Relaxed point defects in MgZn2CdSe4 (R3m)

Each is one defect in a periodic cell, named by the atoms that it adds and removes. Nearby atoms may have rearranged, and its site needn't be the most stable one. Unless it was free, the lattice is the bulk crystal's, which may come from another functional.

Zn in place of one Se atom (Cd7Mg7Se27Zn15, charge +2), relaxed in r2SCAN+rVV10:
56
Lattice="-10.2707 -3.5579 0 -8.2166 7.1158 0 -2.0541 -1.186 -13.5472" pbc="T T T"
Se -14.383 -1.232 -11.015
Se -6.198 -1.164 -11.018
Se -10.338 -1.149 -10.966
Se -8.252 2.307 -10.961
Se -12.321 2.351 -10.999
Se -10.294 5.893 -11.005
Se -16.476 2.356 -10.913
Zn -14.335 3.589 -10.731
Zn -4.104 -0.031 -10.265
Zn -10.463 -3.457 -10.188
Zn -16.448 -0.191 -10.219
Zn -12.397 -0.005 -10.169
Zn -8.27 -0.041 -10.152
Zn -10.266 3.564 -10.213
Zn -16.202 2.57 -8.458
Se -4.149 -0.027 -7.819
Se -16.381 0.086 -7.777
Se -10.316 3.38 -7.786
Se -10.228 -3.486 -7.749
Se -8.087 -0.235 -7.728
Se -12.501 0.173 -7.745
Cd -7.644 -2.646 -6.688
Cd -12.447 -2.225 -6.73
Cd -10.206 0.934 -6.734
Cd -6.18 1.2 -6.683
Cd -14.355 1.785 -6.719
Cd -8.341 4.721 -6.73
Cd -12.089 4.83 -6.617
Se -12.299 -2.373 -4.131
Se -8.168 -2.382 -4.121
Se -14.357 1.221 -4.143
Se -10.246 1.185 -4.123
Se -6.138 1.209 -4.09
Se -12.333 4.737 -4.057
Se -8.189 4.758 -4.111
Zn -10.24 -1.17 -3.382
Zn -8.204 2.396 -3.355
Zn -4.067 2.4 -3.386
Zn -6.174 -1.149 -3.31
Zn -12.299 2.343 -3.333
Zn -16.392 2.385 -3.315
Zn -10.234 5.94 -3.349
Se -10.247 -1.2 -0.934
Se -6.161 -1.163 -0.862
Se -16.428 2.351 -0.865
Se -12.298 2.375 -0.882
Se -8.197 2.368 -0.912
Se -4.093 2.413 -0.941
Se -10.27 5.937 -0.908
Mg -12.295 -0.014 -0.054
Mg -4.092 0.054 -0.076
Mg -14.369 3.562 -0.12
Mg -10.23 3.564 -0.052
Mg -10.267 -3.553 -0.045
Mg -8.238 0.012 -0.008
Mg -6.151 3.53 -0.004

Zn in place of one Se atom (Cd7Mg7Se27Zn15, charge +4), relaxed in r2SCAN+rVV10:
56
Lattice="-10.2707 -3.5579 0 -8.2166 7.1158 0 -2.0541 -1.186 -13.5472" pbc="T T T"
Se -6.213 -1.225 -11.078
Se -14.419 -1.113 -11.077
Se -10.31 -1.125 -11.069
Se -12.347 2.323 -11.078
Se -16.351 2.37 -11.067
Se -8.155 2.357 -11.068
Zn -8.233 -0.001 -10.354
Zn -12.381 -0.025 -10.262
Zn -16.447 0.061 -10.255
Zn -14.31 3.555 -10.26
Zn -9.643 -3.19 -10.132
Zn -4.732 0.363 -10.135
Zn -10.259 2.85 -10.12
Zn -10.256 5.926 -8.228
Se -8.21 -0.005 -7.896
Se -12.297 0.145 -7.862
Se -6.049 3.444 -7.856
Se -14.547 3.516 -7.86
Se -10.286 -3.58 -7.833
Se -4.073 -0.035 -7.847
Se -10.259 3.596 -7.827
Cd -12.329 -2.103 -6.663
Cd -14.381 1.193 -6.688
Cd -12.563 4.576 -6.676
Cd -8.135 -2.238 -6.598
Cd -10.208 1.035 -6.631
Cd -6.301 1.19 -6.622
Cd -7.95 4.623 -6.639
Se -12.309 -2.377 -4.109
Se -8.248 -2.382 -4.053
Se -14.361 1.169 -4.116
Se -10.266 1.228 -4.097
Se -6.147 1.163 -4.085
Se -12.356 4.735 -4.132
Se -8.211 4.743 -4.09
Zn -10.284 -1.118 -3.352
Zn -16.385 2.335 -3.361
Zn -12.345 2.387 -3.355
Zn -8.186 2.376 -3.353
Zn -4.091 2.374 -3.371
Zn -10.309 5.909 -3.421
Zn -6.176 -1.194 -3.344
Se -10.321 5.887 -0.968
Se -6.146 -1.18 -0.926
Se -10.292 -1.125 -0.907
Se -16.382 2.35 -0.911
Se -12.325 2.38 -0.934
Se -8.212 2.351 -0.935
Se -4.125 2.377 -0.95
Mg -10.278 -3.557 -0.701
Mg -12.381 0.019 -0.113
Mg -8.187 -0.013 -0.108
Mg -4.106 0.031 -0.118
Mg -10.252 3.523 -0.118
Mg -6.182 3.532 -0.107
Mg -14.35 3.587 -0.101

Zn in place of one Se atom (Cd7Mg7Se27Zn15, charge -2), relaxed in r2SCAN+rVV10:
56
Lattice="-10.2707 -3.5579 0 -8.2166 7.1158 0 -2.0541 -1.186 -13.5472" pbc="T T T"
Mg -14.395 -1.178 -13.51
Mg -10.269 -1.19 -13.515
Mg -8.217 2.339 -13.501
Mg -10.278 5.901 -13.529
Se -16.909 2.135 -11.14
Se -6.144 -1.132 -11.036
Se -12.227 2.343 -11.045
Se -10.451 5.856 -10.97
Se -10.333 -1.227 -10.943
Se -14.386 -1.14 -10.947
Se -8.229 2.209 -10.932
Zn -10.544 -3.596 -10.181
Zn -16.52 -0.102 -10.139
Zn -8.203 -0.146 -10.132
Zn -12.327 0.064 -10.133
Zn -4.194 0.07 -10.144
Zn -10.221 3.466 -10.14
Zn -13.638 3.923 -9.546
Zn -15.842 3.108 -9.128
Se -10.318 -3.394 -7.761
Se -8.078 -0.302 -7.691
Se -4.048 -0.132 -7.722
Se -16.26 0.113 -7.733
Se -12.526 0.25 -7.705
Se -10.163 3.478 -7.719
Cd -12.7 4.366 -7.08
Cd -12.432 -2.189 -6.756
Cd -10.172 1.019 -6.816
Cd -6.11 1.222 -6.849
Cd -14.362 2.062 -6.8
Cd -8.161 4.84 -6.825
Cd -7.717 -2.809 -6.702
Se -6.143 1.16 -4.155
Se -12.311 4.732 -4.23
Se -12.319 -2.363 -4.1
Se -8.239 -2.362 -4.053
Se -14.378 1.162 -4.128
Se -10.276 1.171 -4.133
Se -8.203 4.73 -4.149
Zn -6.125 -1.226 -3.384
Zn -16.408 2.363 -3.374
Zn -12.359 2.401 -3.386
Zn -8.196 2.351 -3.409
Zn -4.111 2.393 -3.36
Zn -10.29 5.901 -3.423
Zn -10.269 -1.169 -3.313
Se -6.155 -1.18 -0.899
Se -16.467 2.32 -0.919
Se -8.197 2.345 -0.936
Se -12.314 2.371 -0.903
Se -4.107 2.374 -0.896
Se -10.263 5.917 -0.949
Se -10.282 -1.194 -0.839
Mg -14.404 3.544 -0.076
Mg -4.081 -0.003 -0.016
Mg -10.24 3.555 -0.03

Zn in place of one Se atom (Cd7Mg7Se27Zn15, charge -4), relaxed in r2SCAN+rVV10:
56
Lattice="-10.2707 -3.5579 0 -8.2166 7.1158 0 -2.0541 -1.186 -13.5472" pbc="T T T"
Mg -14.438 -1.176 -13.499
Mg -16.467 2.33 -13.505
Mg -12.31 2.342 -13.535
Mg -8.223 2.29 -13.531
Se -6.158 -0.994 -11.151
Se -10.378 -1.245 -11.005
Se -14.401 -1.112 -10.97
Se -16.608 2.241 -11
Se -8.246 2.309 -10.994
Se -12.349 2.4 -11.011
Se -10.373 5.865 -11.045
Zn -10.404 -3.673 -10.212
Zn -8.275 -0.054 -10.23
Zn -4.128 0.095 -10.217
Zn -10.281 3.491 -10.195
Zn -16.518 -0.034 -10.075
Zn -12.342 0.082 -10.139
Zn -14.137 4.012 -9.676
Zn -16.087 3.762 -8.308
Se -8.349 -0.385 -7.853
Se -3.9 -0.22 -7.852
Se -10.314 -3.511 -7.785
Se -10.049 3.535 -7.78
Se -12.6 0.274 -7.724
Se -5.978 3.26 -7.685
Cd -12.639 4.142 -7.482
Cd -12.393 -2.162 -6.864
Cd -6.163 0.697 -6.855
Cd -10.256 1.092 -6.898
Cd -14.666 2.045 -6.856
Cd -7.931 4.751 -6.83
Cd -6.699 -2.205 -6.101
Se -12.383 -2.393 -4.158
Se -10.294 1.138 -4.158
Se -12.212 4.701 -4.155
Se -14.363 1.203 -4.117
Se -6.163 1.179 -4.136
Se -8.168 4.705 -4.148
Se -8.374 -2.441 -3.894
Zn -6.132 -1.256 -3.475
Zn -8.219 2.331 -3.432
Zn -12.314 2.404 -3.368
Zn -4.139 2.428 -3.428
Zn -10.244 5.871 -3.401
Zn -10.378 -1.201 -3.321
Zn -16.409 2.317 -3.314
Se -4.113 2.362 -0.957
Se -6.169 -1.232 -0.924
Se -16.446 2.284 -0.86
Se -8.226 2.32 -0.939
Se -12.331 2.365 -0.881
Se -10.236 5.896 -0.927
Se -10.339 -1.177 -0.841
Mg -4.098 -0.023 -0.102
Mg -8.227 -0.044 -0.004
Mg -8.206 7.097 -0.025

Zn in place of one Se atom (Cd7Mg7Se27Zn15, charge +1, atomic moments summing to 0.5 μB), relaxed in r2SCAN+rVV10:
56
Lattice="-10.2707 -3.5579 0 -8.2166 7.1158 0 -2.0541 -1.186 -13.5472" pbc="T T T"
Mg -8.205 2.359 -13.545
Se -14.401 -1.249 -10.98
Se -10.342 -1.156 -10.969
Se -6.205 -1.205 -10.991
Se -16.567 2.309 -11.041
Se -12.378 2.358 -10.957
Se -10.315 5.884 -10.98
Se -8.272 2.317 -10.947
Zn -14.444 3.542 -10.568
Zn -10.461 -3.479 -10.176
Zn -16.466 -0.161 -10.184
Zn -12.399 -0.007 -10.151
Zn -8.262 -0.042 -10.161
Zn -4.121 -0.04 -10.173
Zn -10.297 3.549 -10.144
Zn -16.178 2.617 -8.528
Se -16.331 0.175 -7.752
Se -10.151 -3.435 -7.746
Se -8.076 -0.174 -7.734
Se -4.116 -0.159 -7.743
Se -12.499 0.11 -7.721
Se -10.369 3.455 -7.726
Cd -7.38 -2.547 -6.758
Cd -10.214 0.992 -6.758
Cd -8.353 4.772 -6.753
Cd -12.428 -2.319 -6.722
Cd -6.107 1.246 -6.743
Cd -14.15 1.963 -6.748
Cd -12.611 4.496 -6.721
Se -8.151 -2.375 -4.181
Se -14.336 1.223 -4.162
Se -12.286 -2.364 -4.113
Se -10.241 1.191 -4.126
Se -6.129 1.206 -4.119
Se -12.28 4.759 -4.064
Se -8.178 4.76 -4.124
Zn -10.211 -1.169 -3.403
Zn -16.377 2.394 -3.374
Zn -8.19 2.396 -3.372
Zn -4.072 2.41 -3.394
Zn -10.222 5.94 -3.352
Zn -6.13 -1.179 -3.339
Zn -12.296 2.388 -3.327
Se -10.245 -1.201 -0.936
Se -6.162 -1.157 -0.881
Se -16.44 2.349 -0.914
Se -12.291 2.356 -0.87
Se -8.204 2.38 -0.91
Se -4.099 2.398 -0.931
Se -10.259 5.937 -0.892
Mg -14.378 3.556 -0.157
Mg -4.091 0.032 -0.051
Mg -12.301 -0.031 -0.025
Mg -8.234 0.017 -0.011
Mg -18.472 3.561 -0.022
Mg -10.243 3.569 -0.015

Zn in place of one Se atom (Cd7Mg7Se27Zn15, charge +3, atomic moments summing to 0.5 μB), relaxed in r2SCAN+rVV10:
56
Lattice="-10.2707 -3.5579 0 -8.2166 7.1158 0 -2.0541 -1.186 -13.5472" pbc="T T T"
Se -6.212 -1.21 -11.045
Se -14.401 -1.128 -11.041
Se -10.309 -1.142 -11.04
Se -12.342 2.34 -11.04
Se -16.366 2.371 -11.035
Se -8.171 2.366 -11.041
Zn -8.24 0.005 -10.293
Zn -16.441 0.047 -10.222
Zn -12.361 -0.01 -10.216
Zn -14.327 3.565 -10.221
Zn -9.777 -3.272 -10.114
Zn -4.603 0.288 -10.123
Zn -10.26 3.035 -10.124
Zn -10.25 5.917 -9.044
Se -8.221 -0.001 -7.857
Se -10.338 -3.616 -7.802
Se -4.009 -0.064 -7.826
Se -12.305 0.093 -7.816
Se -14.493 3.543 -7.818
Se -6.09 3.472 -7.818
Se -10.265 3.651 -7.804
Cd -8.223 -2.301 -6.665
Cd -12.317 -2.199 -6.666
Cd -6.201 1.141 -6.687
Cd -14.387 1.198 -6.702
Cd -10.228 1.154 -6.687
Cd -12.481 4.639 -6.672
Cd -8.048 4.65 -6.649
Se -12.316 -2.383 -4.091
Se -8.246 -2.379 -4.084
Se -14.366 1.174 -4.112
Se -10.268 1.223 -4.112
Se -6.144 1.161 -4.111
Se -12.346 4.729 -4.105
Se -8.21 4.738 -4.076
Zn -6.176 -1.193 -3.357
Zn -10.28 -1.129 -3.373
Zn -16.392 2.353 -3.368
Zn -8.188 2.362 -3.363
Zn -4.102 2.376 -3.37
Zn -10.299 5.909 -3.39
Zn -12.336 2.372 -3.341
Se -6.155 -1.184 -0.926
Se -10.286 -1.123 -0.916
Se -16.382 2.351 -0.908
Se -12.322 2.372 -0.912
Se -8.21 2.351 -0.932
Se -4.124 2.375 -0.937
Se -10.317 5.892 -0.927
Mg -10.274 -3.554 -0.59
Mg -12.373 0.01 -0.074
Mg -8.189 -0.009 -0.074
Mg -4.119 0.027 -0.081
Mg -10.25 3.52 -0.077
Mg -6.18 3.534 -0.075
Mg -14.35 3.585 -0.067

Zn in place of one Se atom (Cd7Mg7Se27Zn15, charge -1, atomic moments summing to 0.5 μB), relaxed in r2SCAN+rVV10:
56
Lattice="-10.2707 -3.5579 0 -8.2166 7.1158 0 -2.0541 -1.186 -13.5472" pbc="T T T"
Mg -14.376 -1.192 -13.533
Mg -10.278 -1.187 -13.528
Mg -8.211 2.35 -13.513
Mg -12.315 2.382 -13.532
Mg -10.266 5.905 -13.538
Se -16.963 2.113 -11.196
Se -14.4 -1.152 -10.956
Se -6.167 -1.152 -11.004
Se -12.286 2.37 -10.968
Se -10.467 5.868 -10.967
Se -10.352 -1.212 -10.946
Se -8.264 2.217 -10.927
Zn -10.56 -3.576 -10.214
Zn -16.531 -0.113 -10.181
Zn -8.235 -0.132 -10.132
Zn -12.349 0.049 -10.12
Zn -4.204 0.066 -10.149
Zn -10.243 3.497 -10.138
Zn -13.868 3.857 -9.669
Zn -15.985 2.946 -9.123
Se -10.14 -3.423 -7.792
Se -16.26 0.199 -7.765
Se -8.049 -0.212 -7.694
Se -4.065 -0.129 -7.719
Se -12.489 0.164 -7.688
Se -10.261 3.496 -7.71
Cd -12.717 4.411 -6.967
Cd -7.495 -2.683 -6.772
Cd -12.342 -2.299 -6.756
Cd -10.178 1.032 -6.777
Cd -6.072 1.303 -6.801
Cd -14.27 1.989 -6.769
Cd -8.217 4.812 -6.798
Se -12.296 4.741 -4.188
Se -12.301 -2.378 -4.107
Se -8.203 -2.381 -4.128
Se -14.359 1.171 -4.126
Se -10.259 1.172 -4.114
Se -6.142 1.178 -4.135
Se -8.203 4.733 -4.142
Zn -10.236 -1.189 -3.355
Zn -6.129 -1.222 -3.382
Zn -16.403 2.367 -3.388
Zn -12.333 2.402 -3.37
Zn -8.198 2.368 -3.372
Zn -4.094 2.386 -3.364
Zn -10.272 5.905 -3.383
Se -10.267 -1.205 -0.88
Se -6.161 -1.168 -0.907
Se -16.466 2.323 -0.944
Se -12.304 2.366 -0.895
Se -8.214 2.365 -0.9
Se -4.102 2.371 -0.897
Se -10.264 5.92 -0.918
Mg -14.399 3.549 -0.125
Mg -4.088 -0.006 -0.011

Zn in place of one Se atom (Cd7Mg7Se27Zn15, charge -3, atomic moments summing to 0.5 μB), relaxed in r2SCAN+rVV10:
56
Lattice="-10.2707 -3.5579 0 -8.2166 7.1158 0 -2.0541 -1.186 -13.5472" pbc="T T T"
Mg -14.434 -1.181 -13.515
Mg -10.293 -1.203 -13.522
Mg -16.475 2.319 -13.541
Mg -8.228 2.29 -13.533
Se -6.139 -1.059 -11.102
Se -10.364 -1.212 -10.967
Se -14.409 -1.126 -10.971
Se -16.612 2.266 -11.037
Se -8.24 2.267 -10.983
Se -12.339 2.387 -11.049
Se -10.369 5.86 -11.014
Zn -10.404 -3.644 -10.227
Zn -8.227 -0.096 -10.188
Zn -12.362 0.085 -10.153
Zn -4.136 0.08 -10.199
Zn -10.272 3.475 -10.207
Zn -16.526 -0.013 -10.141
Zn -14.089 3.881 -9.725
Zn -16.071 3.652 -8.345
Se -10.313 -3.442 -7.796
Se -8.19 -0.484 -7.774
Se -3.939 -0.148 -7.804
Se -10.112 3.423 -7.783
Se -12.578 0.317 -7.729
Se -6.077 3.424 -7.723
Cd -12.637 4.252 -7.521
Cd -6.159 0.93 -6.903
Cd -10.174 0.964 -6.868
Cd -14.657 1.962 -6.859
Cd -12.404 -2.117 -6.829
Cd -8.125 4.815 -6.842
Cd -6.731 -2.421 -6.09
Se -6.159 1.136 -4.173
Se -10.29 1.166 -4.165
Se -12.267 4.737 -4.16
Se -8.191 4.718 -4.159
Se -12.336 -2.38 -4.145
Se -14.377 1.174 -4.143
Se -8.301 -2.392 -3.888
Zn -8.201 2.334 -3.443
Zn -12.345 2.418 -3.391
Zn -4.127 2.387 -3.431
Zn -10.268 5.881 -3.391
Zn -10.343 -1.152 -3.314
Zn -6.113 -1.236 -3.326
Zn -16.412 2.323 -3.336
Se -8.225 2.326 -0.96
Se -4.117 2.359 -0.96
Se -16.462 2.283 -0.88
Se -12.34 2.357 -0.912
Se -10.243 5.909 -0.928
Se -10.322 -1.185 -0.838
Se -6.163 -1.207 -0.849
Mg -4.078 -0.006 -0.059
Mg -10.268 3.532 -0.034
Mg -8.209 7.091 -0.004

One Cd vacancy (Cd15Mg16Se64Zn32, charge -2), relaxed in r2SCAN+rVV10:
127
Lattice="-16.4331 0 0 -8.2166 -14.2315 0 -8.2166 4.7438 13.5472" pbc="T T T"
Se -22.591 -10.664 2.524
Se -18.486 -10.674 2.531
Se -14.377 -10.676 2.53
Se -10.276 -10.668 2.524
Se -20.553 -7.108 2.544
Se -16.431 -7.116 2.528
Se -12.309 -7.104 2.545
Se -8.219 -7.1 2.543
Se -18.485 -3.565 2.524
Se -14.373 -3.564 2.524
Se -10.257 -3.554 2.542
Se -6.168 -3.564 2.541
Se -16.432 0.001 2.529
Se -12.318 0.004 2.524
Se -4.113 -0.001 2.527
Se -8.213 -0.021 2.55
Zn -22.584 -13.033 3.291
Zn -18.468 -13.048 3.309
Zn -14.391 -13.049 3.313
Zn -10.28 -13.037 3.293
Zn -20.535 -9.471 3.311
Zn -16.43 -9.487 3.294
Zn -12.329 -9.468 3.308
Zn -8.218 -9.451 3.301
Zn -18.495 -5.94 3.308
Zn -14.366 -5.939 3.307
Zn -16.428 -2.382 3.292
Zn -12.295 -2.382 3.302
Zn -4.132 -2.389 3.303
Zn -22.593 -5.929 3.457
Zn -10.271 -5.912 3.461
Zn -8.207 -2.375 3.474
Se -24.655 -9.462 5.724
Se -20.585 -9.463 5.742
Se -16.431 -9.492 5.73
Se -12.287 -9.466 5.74
Se -18.519 -5.913 5.739
Se -14.344 -5.906 5.739
Se -20.554 -2.391 5.725
Se -16.429 -2.367 5.724
Se -12.304 -2.374 5.725
Se -10.271 1.143 5.741
Se -6.158 1.134 5.744
Se -18.484 1.184 5.725
Se -14.383 1.19 5.723
Se -22.908 -5.742 5.809
Se -9.961 -5.734 5.812
Se -8.214 -2.754 5.825
Cd -22.628 -8.108 6.714
Cd -10.251 -8.102 6.708
Cd -20.71 -4.825 6.715
Cd -12.158 -4.805 6.713
Cd -10.111 -1.299 6.71
Cd -6.307 -1.31 6.711
Cd -20.532 -11.851 6.776
Cd -12.332 -11.852 6.777
Cd -24.652 -11.821 6.778
Cd -18.501 -8.299 6.772
Cd -14.364 -8.29 6.771
Cd -16.434 -4.749 6.778
Cd -18.514 -1.201 6.78
Cd -14.35 -1.194 6.78
Cd -8.212 2.351 6.772
Se -24.65 -4.742 9.199
Se -26.695 -8.286 9.384
Se -22.608 -8.288 9.387
Se -18.491 -8.304 9.416
Se -14.377 -8.301 9.415
Se -20.558 -4.746 9.388
Se -16.433 -4.742 9.421
Se -12.31 -4.742 9.387
Se -22.601 -1.205 9.387
Se -18.489 -1.189 9.423
Se -14.378 -1.187 9.423
Se -10.264 -1.203 9.385
Se -20.538 2.368 9.42
Se -16.434 2.374 9.421
Se -12.328 2.37 9.42
Se -8.215 2.364 9.416
Zn -24.652 -6.982 10.13
Zn -26.591 -3.62 10.127
Zn -22.709 -3.622 10.128
Zn -26.701 -10.631 10.159
Zn -22.6 -10.634 10.16
Zn -28.727 -7.097 10.155
Zn -20.573 -7.099 10.157
Zn -16.434 -7.113 10.172
Zn -18.522 -3.573 10.16
Zn -14.345 -3.57 10.161
Zn -24.649 -0.037 10.154
Zn -20.572 -0.021 10.16
Zn -16.434 0.004 10.179
Zn -12.293 -0.019 10.158
Zn -22.592 3.558 10.171
Zn -10.271 3.556 10.172
Se -28.753 -7.114 12.618
Se -24.651 -7.125 12.613
Se -20.548 -7.117 12.62
Se -16.434 -7.116 12.627
Se -26.71 -3.556 12.612
Se -22.588 -3.558 12.613
Se -18.485 -3.556 12.617
Se -14.383 -3.554 12.618
Se -24.648 -0.009 12.617
Se -20.534 -0.001 12.618
Se -16.433 -0.001 12.625
Se -12.33 -0.001 12.616
Se -22.593 3.555 12.626
Se -18.484 3.553 12.617
Se -14.383 3.552 12.618
Se -10.273 3.553 12.627
Mg -28.747 -9.484 13.51
Mg -24.65 -9.488 13.528
Mg -20.552 -9.487 13.512
Mg -16.433 -9.491 13.514
Mg -26.69 -5.923 13.506
Mg -22.611 -5.925 13.506
Mg -18.498 -5.927 13.51
Mg -14.37 -5.925 13.509
Mg -24.649 -2.392 13.503
Mg -20.543 -2.374 13.525
Mg -16.435 -2.371 13.544
Mg -12.324 -2.374 13.523
Mg -22.594 1.173 13.509
Mg -18.485 1.185 13.542
Mg -14.381 1.183 13.542
Mg -10.27 1.171 13.509

One Zn vacancy (Cd16Mg16Se64Zn31, charge -2), relaxed in r2SCAN+rVV10:
127
Lattice="-16.4331 0 0 -8.2166 -14.2315 0 -8.2166 4.7438 13.5472" pbc="T T T"
Se -18.484 -10.67 2.547
Se -14.382 -10.67 2.547
Se -20.541 -7.112 2.543
Se -16.432 -7.117 2.547
Se -12.324 -7.114 2.542
Se -8.213 -7.114 2.516
Se -10.274 -3.557 2.518
Se -6.16 -3.55 2.519
Se -8.217 0 2.543
Se -22.591 -10.671 2.554
Se -10.274 -10.671 2.554
Se -18.485 -3.557 2.555
Se -14.381 -3.559 2.554
Se -16.433 0.002 2.555
Se -12.324 0.004 2.555
Se -4.11 0.006 2.555
Zn -18.484 -13.045 3.324
Zn -14.384 -13.045 3.324
Zn -20.541 -9.479 3.323
Zn -16.433 -9.484 3.325
Zn -12.324 -9.48 3.323
Zn -8.216 -9.462 3.311
Zn -18.491 -5.927 3.323
Zn -14.374 -5.929 3.323
Zn -10.254 -5.92 3.287
Zn -6.175 -5.912 3.288
Zn -12.308 -2.38 3.313
Zn -8.22 -2.388 3.288
Zn -4.124 -2.377 3.315
Zn -22.595 -13.041 3.353
Zn -10.271 -13.04 3.353
Zn -16.433 -2.37 3.353
Se -24.648 -9.51 5.738
Se -22.592 -5.926 5.726
Se -10.268 -5.932 5.725
Se -20.525 -2.357 5.739
Se -12.34 -2.361 5.738
Se -8.219 -2.367 5.725
Se -20.544 -9.495 5.755
Se -16.433 -9.484 5.756
Se -12.321 -9.498 5.755
Se -18.476 -5.917 5.755
Se -14.386 -5.92 5.754
Se -16.433 -2.33 5.775
Se -18.454 1.171 5.775
Se -14.413 1.169 5.775
Se -10.284 1.195 5.755
Se -6.153 1.194 5.755
Cd -26.686 -8.3 6.804
Cd -22.612 -8.295 6.804
Cd -18.496 -8.29 6.814
Cd -14.368 -8.292 6.814
Cd -24.649 -4.739 6.793
Cd -20.547 -4.725 6.806
Cd -16.43 -4.696 6.835
Cd -12.312 -4.73 6.802
Cd -22.591 -1.194 6.804
Cd -10.278 -1.192 6.805
Cd -20.505 2.354 6.837
Cd -12.365 2.357 6.836
Cd -8.219 2.368 6.815
Cd -18.499 -1.187 6.937
Cd -14.365 -1.189 6.936
Cd -16.433 2.388 6.944
Se -26.703 -8.298 9.436
Se -22.596 -8.291 9.435
Se -18.488 -8.301 9.447
Se -14.377 -8.305 9.447
Se -20.55 -4.754 9.437
Se -12.303 -4.759 9.433
Se -24.647 -4.75 9.43
Se -22.614 -1.199 9.435
Se -10.26 -1.195 9.437
Se -8.219 2.368 9.448
Se -16.425 -4.717 9.46
Se -18.439 -1.157 9.501
Se -14.426 -1.16 9.5
Se -20.521 2.349 9.462
Se -16.434 2.294 9.508
Se -12.352 2.36 9.461
Zn -28.742 -7.114 10.192
Zn -24.651 -7.119 10.188
Zn -20.555 -7.108 10.192
Zn -16.43 -7.077 10.194
Zn -26.698 -3.559 10.187
Zn -22.593 -3.561 10.187
Zn -18.514 -3.466 10.166
Zn -14.326 -3.468 10.164
Zn -20.486 -0.085 10.165
Zn -12.389 -0.07 10.166
Zn -24.653 -0.014 10.193
Zn -22.564 3.537 10.193
Zn -18.39 3.532 10.165
Zn -14.487 3.544 10.165
Zn -10.306 3.542 10.193
Se -16.433 0.006 12.51
Se -28.758 -7.119 12.647
Se -24.651 -7.121 12.643
Se -20.54 -7.116 12.648
Se -16.432 -7.113 12.649
Se -26.705 -3.558 12.642
Se -22.593 -3.559 12.642
Se -18.476 -3.555 12.639
Se -14.384 -3.556 12.637
Se -24.652 -0.001 12.648
Se -20.537 0.003 12.639
Se -12.332 0.006 12.64
Se -18.491 3.547 12.639
Se -22.594 3.553 12.649
Se -14.378 3.551 12.638
Se -10.276 3.556 12.649
Mg -16.434 -9.489 13.535
Mg -26.704 -5.932 13.526
Mg -22.596 -5.932 13.526
Mg -18.485 -5.911 13.531
Mg -14.378 -5.912 13.53
Mg -24.649 -2.374 13.526
Mg -20.52 -2.363 13.514
Mg -12.343 -2.36 13.515
Mg -16.429 -2.263 13.468
Mg -18.398 1.131 13.472
Mg -14.47 1.136 13.473
Mg -22.581 1.174 13.531
Mg -10.288 1.177 13.532
Mg -20.528 4.731 13.531
Mg -16.436 4.718 13.515
Mg -12.342 4.735 13.532
